Relaxed crystal structures

YAl3N4 (P63mc), relaxed in r2SCAN:
{"group": "P6_3mc", "cell": {"a": 6.603, "c": 5.142}, "sites": [["Y", "2b", "1/3", "2/3", 0], ["Al", "6c", 0.1579, 0.8421, 0.4813], ["N", "2b", "1/3", "2/3", 0.5437], ["N", "6c", 0.1492, 0.8508, 0.1156]]}

YAl3N4 (I-42m), relaxed in r2SCAN:
{"group": "I-42m", "cell": {"a": 4.676, "c": 8.82}, "sites": [["Y", "2b", 0, 0, 0.5], ["Al", "2a", 0, 0, 0], ["Al", "4d", 0, 0.5, 0.25], ["N", "8i", 0.2202, 0.2202, 0.1382]]}

LaAl3N4 (I-42m), relaxed in r2SCAN:
{"group": "I-42m", "cell": {"a": 4.897, "c": 8.359}, "sites": [["La", "2b", 0, 0, 0.5], ["Al", "2a", 0, 0, 0], ["Al", "4d", 0, 0.5, 0.25], ["N", "8i", 0.2086, 0.2086, 0.147]]}

YAl3N4 (Cmc21), relaxed in r2SCAN:
{"group": "Cmc2_1", "cell": {"a": 3.201, "b": 23.102, "c": 5.053}, "sites": [["Al", "4a", 0, 0.04, -0.0051], ["N", "4a", 0, 0.0373, 0.3742], ["Al", "4a", 0, 0.5754, 0.4924], ["N", "4a", 0, 0.5783, 0.8725], ["Al", "4a", 0, 0.655, 0], ["N", "4a", 0, 0.6502, 0.3672], ["Y", "4a", 0, 0.2101, 0.4663], ["N", "4a", 0, 0.2037, 0.93]]}

YAl3N4 (P3m1), relaxed in r2SCAN:
{"group": "P3m1", "cell": {"a": 3.21, "c": 10.531}, "sites": [["N", "1a", 0, 0, 0], ["Y", "1b", "1/3", "2/3", 0.1863], ["N", "1c", "2/3", "1/3", 0.2881], ["Al", "1c", "2/3", "1/3", 0.4642], ["N", "1a", 0, 0, 0.5227], ["Al", "1a", 0, 0, 0.6996], ["N", "1c", "2/3", "1/3", 0.7576], ["Al", "1c", "2/3", "1/3", 0.9342]]}

YAl3N4 (Pmn21), relaxed in r2SCAN:
{"group": "Pmn2_1", "cell": {"a": 3.209, "b": 23.067, "c": 5.003}, "sites": [["Al", "2a", 0, 0.0185, 0.4941], ["N", "2a", 0, 0.0187, 0.8765], ["Al", "2a", 0, 0.0968, 0.9943], ["N", "2a", 0, 0.0964, 0.3764], ["Al", "2a", 0, 0.8664, 0.9935], ["N", "2a", 0, 0.8656, 0.3763], ["Al", "2a", 0, 0.7873, 0.495], ["N", "2a", 0, 0.7891, 0.8758], ["Al", "2a", 0, 0.2487, 0.4911], ["N", "2a", 0, 0.2512, 0.8739], ["Al", "2a", 0, 0.3284, 0.0006], ["N", "2a", 0, 0.3234, 0.3682], ["Y", "2a", 0, 0.6158, 0.964], ["N", "2a", 0, 0.6211, 0.4337], ["Y", "2a", 0, 0.4629, 0.9604], ["N", "2a", 0, 0.466, 0.4367]]}

YAl3N4 (Cmc21), relaxed in r2SCAN:
{"group": "Cmc2_1", "cell": {"a": 3.213, "b": 115.193, "c": 4.968}, "sites": [["Al", "4a", 0, 0.0078, 0.994], ["N", "4a", 0, 0.0079, 0.3778], ["Al", "4a", 0, 0.5153, 0.494], ["N", "4a", 0, 0.5152, 0.8778], ["Al", "4a", 0, 0.5308, 0.994], ["N", "4a", 0, 0.531, 0.3778], ["Al", "4a", 0, 0.0384, 0.494], ["N", "4a", 0, 0.0383, 0.8778], ["Al", "4a", 0, 0.0539, 0.994], ["N", "4a", 0, 0.0541, 0.3778], ["Al", "4a", 0, 0.5615, 0.494], ["N", "4a", 0, 0.5614, 0.8778], ["Al", "4a", 0, 0.577, 0.994], ["N", "4a", 0, 0.5772, 0.3778], ["Al", "4a", 0, 0.0846, 0.4939], ["N", "4a", 0, 0.0845, 0.8778], ["Al", "4a", 0, 0.1001, 0.994], ["N", "4a", 0, 0.1002, 0.3777], ["Al", "4a", 0, 0.6076, 0.4938], ["N", "4a", 0, 0.6076, 0.8777], ["Al", "4a", 0, 0.6233, 0.994], ["N", "4a", 0, 0.6232, 0.3776], ["Al", "4a", 0, 0.1307, 0.4932], ["N", "4a", 0, 0.1308, 0.8774], ["Al", "4a", 0, 0.1465, 0.9947], ["N", "4a", 0, 0.1462, 0.3769], ["Al", "4a", 0, 0.6538, 0.4906], ["N", "4a", 0, 0.6543, 0.8749], ["Al", "4a", 0, 0.6698, 0.0002], ["N", "4a", 0, 0.6687, 0.3695], ["Y", "4a", 0, 0.181, 0.4625], ["N", "4a", 0, 0.18, 0.9351], ["Y", "4a", 0, 0.6967, 0.9595], ["N", "4a", 0, 0.6971, 0.4363], ["Y", "4a", 0, 0.2117, 0.4549], ["N", "4a", 0, 0.2115, 0.9427], ["Y", "4a", 0, 0.7272, 0.9548], ["N", "4a", 0, 0.7273, 0.4421], ["Y", "4a", 0, 0.2423, 0.4541], ["N", "4a", 0, 0.2422, 0.943]]}

YAl3N4 (Cmc21), relaxed in r2SCAN:
{"group": "Cmc2_1", "cell": {"a": 3.154, "b": 46.565, "c": 4.938}, "sites": [["Al", "4a", 0, 0.0191, -0.0056], ["N", "4a", 0, 0.0195, 0.3785], ["Al", "4a", 0, 0.5386, 0.4941], ["N", "4a", 0, 0.538, 0.8785], ["Al", "4a", 0, 0.5765, -0.0048], ["N", "4a", 0, 0.5773, 0.3787], ["Al", "4a", 0, 0.0967, 0.4931], ["N", "4a", 0, 0.0954, 0.8778], ["Al", "4a", 0, 0.133, 0], ["N", "4a", 0, 0.1354, 0.3807], ["Al", "4a", 0, 0.6583, 0.4938], ["N", "4a", 0, 0.655, 0.8894], ["Y", "4a", 0, 0.1941, 0.9612], ["N", "4a", 0, 0.1934, 0.4602], ["Y", "4a", 0, 0.7302, 0.4615], ["N", "4a", 0, 0.7306, 0.9575]]}

YAl3N4 (Pmc21), relaxed in r2SCAN:
{"group": "Pmc2_1", "cell": {"a": 35.16, "b": 5.351, "c": 4.969}, "sites": [["Al", "2a", 0, 0.3331, 0], ["N", "2a", 0, 0.3326, 0.3817], ["Al", "4c", 0.0443, 0.8331, 0], ["N", "4c", 0.0443, 0.8326, 0.3817], ["Al", "4c", 0.0885, 0.3331, 0], ["N", "4c", 0.0886, 0.3326, 0.3817], ["Al", "4c", 0.1329, 0.833, 0], ["N", "4c", 0.1328, 0.8327, 0.3817], ["Al", "4c", 0.177, 0.3327, 0], ["N", "4c", 0.1773, 0.3329, 0.3817], ["Al", "4c", 0.2217, 0.8323, -0.0001], ["N", "4c", 0.2211, 0.8335, 0.3816], ["Al", "4c", 0.2654, 0.3302, -0.0004], ["N", "4c", 0.2663, 0.3372, 0.3802], ["Al", "4c", 0.3101, 0.83, 0.0012], ["N", "4c", 0.3075, 0.8429, 0.3765], ["Y", "4c", 0.366, 0.7194, 0.4636], ["N", "4c", 0.3642, 0.7212, 0.9486], ["Y", "4c", 0.4326, 0.7761, 0.9598], ["N", "4c", 0.4332, 0.784, 0.451], ["Y", "2b", 0.5, 0.7266, 0.4579], ["N", "2b", 0.5, 0.7189, 0.9536]]}

YAl3N4 (Pca21), relaxed in r2SCAN:
{"group": "Pca2_1", "cell": {"a": 5.362, "b": 28.087, "c": 4.974}, "sites": [["Y", "4a", 0.0269, 0.0422, 0], ["Y", "4a", 0.0313, 0.8746, 0.0034], ["Al", "4a", 0.0802, 0.1952, 0.0409], ["Al", "4a", 0.0803, 0.7488, 0.0392], ["Al", "4a", 0.0824, 0.3058, 0.0395], ["Al", "4a", 0.0831, 0.4168, 0.0396], ["Al", "4a", 0.0831, 0.5276, 0.0396], ["Al", "4a", 0.0828, 0.6383, 0.0396], ["N", "4a", 0.0294, 0.8723, 0.488], ["N", "4a", 0.034, 0.0412, 0.4904], ["N", "4a", 0.083, 0.417, 0.4212], ["N", "4a", 0.0829, 0.5278, 0.4212], ["N", "4a", 0.0832, 0.6387, 0.4212], ["N", "4a", 0.0838, 0.3066, 0.421], ["N", "4a", 0.0875, 0.75, 0.4196], ["N", "4a", 0.0934, 0.1986, 0.4159]]}
